Relaxed structures: Fd-3m SrPd2(111) on Fm-3m Al(111)

1 cell of SrPd2(111) on 4 of Al(111), with [1-10] along [10-1]; the film is strained by +1.6% and +1.6% in the plane and −1.2% along its normal. The learned potential PET-MAD placed the film on the substrate, for up to three pairs of terminations. DFT then relaxed up to 6 Å on each side of the interface, with the rest of the substrate held and the rest of the film rigid, and the same atoms of each slab alone.

The interface (24 Al, 12 Pd and 6 Sr atoms), relaxed in r2SCAN+rVV10:
42
Lattice="5.6254 0 0 -2.8127 4.8717 0 0 0 40.32" pbc="T T F"
Al 1.405 0.803 7.03
Al 4.217 0.803 7.03
Al -0.002 3.239 7.03
Al 2.811 3.239 7.03
Al 0.002 1.62 9.348
Al 2.814 1.62 9.348
Al -1.405 4.056 9.348
Al 1.408 4.056 9.348
Al 0 0 11.645
Al 2.813 0 11.645
Al -1.406 2.436 11.645
Al 1.406 2.436 11.645
Al 1.406 0.812 13.941
Al 4.219 0.812 13.941
Al 0 3.248 13.941
Al 2.813 3.248 13.941
Al 0.027 1.611 16.226
Al 2.767 1.611 16.223
Al -1.416 4.11 16.223
Al 1.403 4.064 16.322
Al 4.21 2.445 18.252
Al 5.595 0 18.747
Al 1.395 2.47 18.746
Al 2.818 0.002 18.758
Pd 1.388 0.829 20.627
Sr -1.414 2.448 21.239
Pd 2.812 0.01 22.862
Pd 5.609 0.005 22.864
Pd 1.401 2.462 22.863
Sr -1.413 2.449 24.555
Pd 1.399 4.073 25.094
Sr 1.401 0.825 25.579
Pd 4.213 0.826 27.304
Pd -0.004 3.257 27.307
Pd 2.806 3.262 27.303
Sr 1.397 0.822 28.988
Pd -1.412 2.449 29.532
Sr 1.398 4.073 30.009
Pd 0.005 1.631 31.745
Pd 2.792 1.629 31.746
Pd -1.415 4.091 31.748
Sr 1.4 4.075 33.329

The strained slab of Fd-3m SrPd2(111) alone (12 Pd and 6 Sr atoms), relaxed in r2SCAN+rVV10:
18
Lattice="5.6254 0 0 -2.8127 4.8717 0 0 0 25.6" pbc="T T F"
Pd 1.392 0.828 6.5
Sr 4.203 2.45 6.75
Pd 2.817 0.003 8.615
Pd 5.601 0.001 8.617
Pd 1.398 2.465 8.617
Sr 4.211 2.446 10.237
Pd 1.398 4.07 10.833
Sr 1.397 0.823 11.328
Pd 4.209 0.825 13.041
Pd -0.008 3.256 13.044
Pd 2.802 3.261 13.041
Sr 1.393 0.822 14.725
Pd 4.209 2.448 15.269
Sr 1.394 4.072 15.746
Pd 0.001 1.63 17.483
Pd 2.788 1.628 17.483
Pd -1.419 4.09 17.485
Sr 1.396 4.075 19.066

The interface (24 Al, 12 Pd and 6 Sr atoms), relaxed in r2SCAN+rVV10:
42
Lattice="5.6254 0 0 -2.8127 4.8717 0 0 0 40.32" pbc="T T F"
Al 1.405 0.803 6.953
Al 4.217 0.803 6.953
Al -0.002 3.239 6.953
Al 2.811 3.239 6.953
Al 0.002 1.62 9.272
Al 2.814 1.62 9.272
Al -1.405 4.056 9.272
Al 1.408 4.056 9.272
Al 0 0 11.568
Al 2.813 0 11.568
Al -1.406 2.436 11.568
Al 1.406 2.436 11.568
Al 1.406 0.812 13.865
Al 4.219 0.812 13.865
Al 0 3.248 13.865
Al 2.813 3.248 13.865
Al -0.02 1.555 16.194
Al 2.796 1.557 16.232
Al -1.418 3.944 16.17
Al 1.391 3.941 16.18
Al 1.368 0.546 18.354
Al 4.189 0.554 18.357
Sr 2.769 2.909 20.348
Al -0.044 4.494 20.509
Al -0.041 1.269 20.566
Pd 1.366 0.395 22.424
Pd 4.173 0.393 22.426
Pd -0.042 2.869 22.393
Sr 2.77 2.797 24.027
Pd -0.048 4.414 24.694
Sr -0.041 1.167 25.27
Pd 2.777 1.159 26.904
Pd -1.44 3.59 26.908
Pd 1.37 3.595 26.904
Sr -0.037 1.153 28.593
Pd 2.776 2.781 29.103
Sr -0.037 4.403 29.684
Pd 1.38 1.973 31.291
Pd 4.174 1.974 31.291
Pd 2.778 4.395 31.295
Sr -0.036 4.401 33.156
Pd -0.035 1.163 33.408

The strained slab of Fd-3m SrPd2(111) alone (12 Pd and 6 Sr atoms), relaxed in r2SCAN+rVV10:
18
Lattice="5.6254 0 0 -2.8127 4.8717 0 0 0 25.6" pbc="T T F"
Sr 2.791 1.7 6.516
Pd -0.019 1.689 8.114
Pd -1.434 4.137 8.107
Pd 1.394 4.135 8.112
Sr 2.792 1.698 9.852
Pd -0.022 3.322 10.324
Sr -0.022 0.074 10.873
Pd 2.79 0.077 12.56
Pd -1.427 2.507 12.563
Pd 1.383 2.512 12.559
Sr -0.024 0.07 14.248
Pd 2.789 1.698 14.759
Sr -0.024 3.321 15.34
Pd 1.393 0.89 16.947
Pd 4.188 0.891 16.947
Pd 2.791 3.312 16.951
Sr -0.023 3.319 18.811
Pd -0.022 0.08 19.063
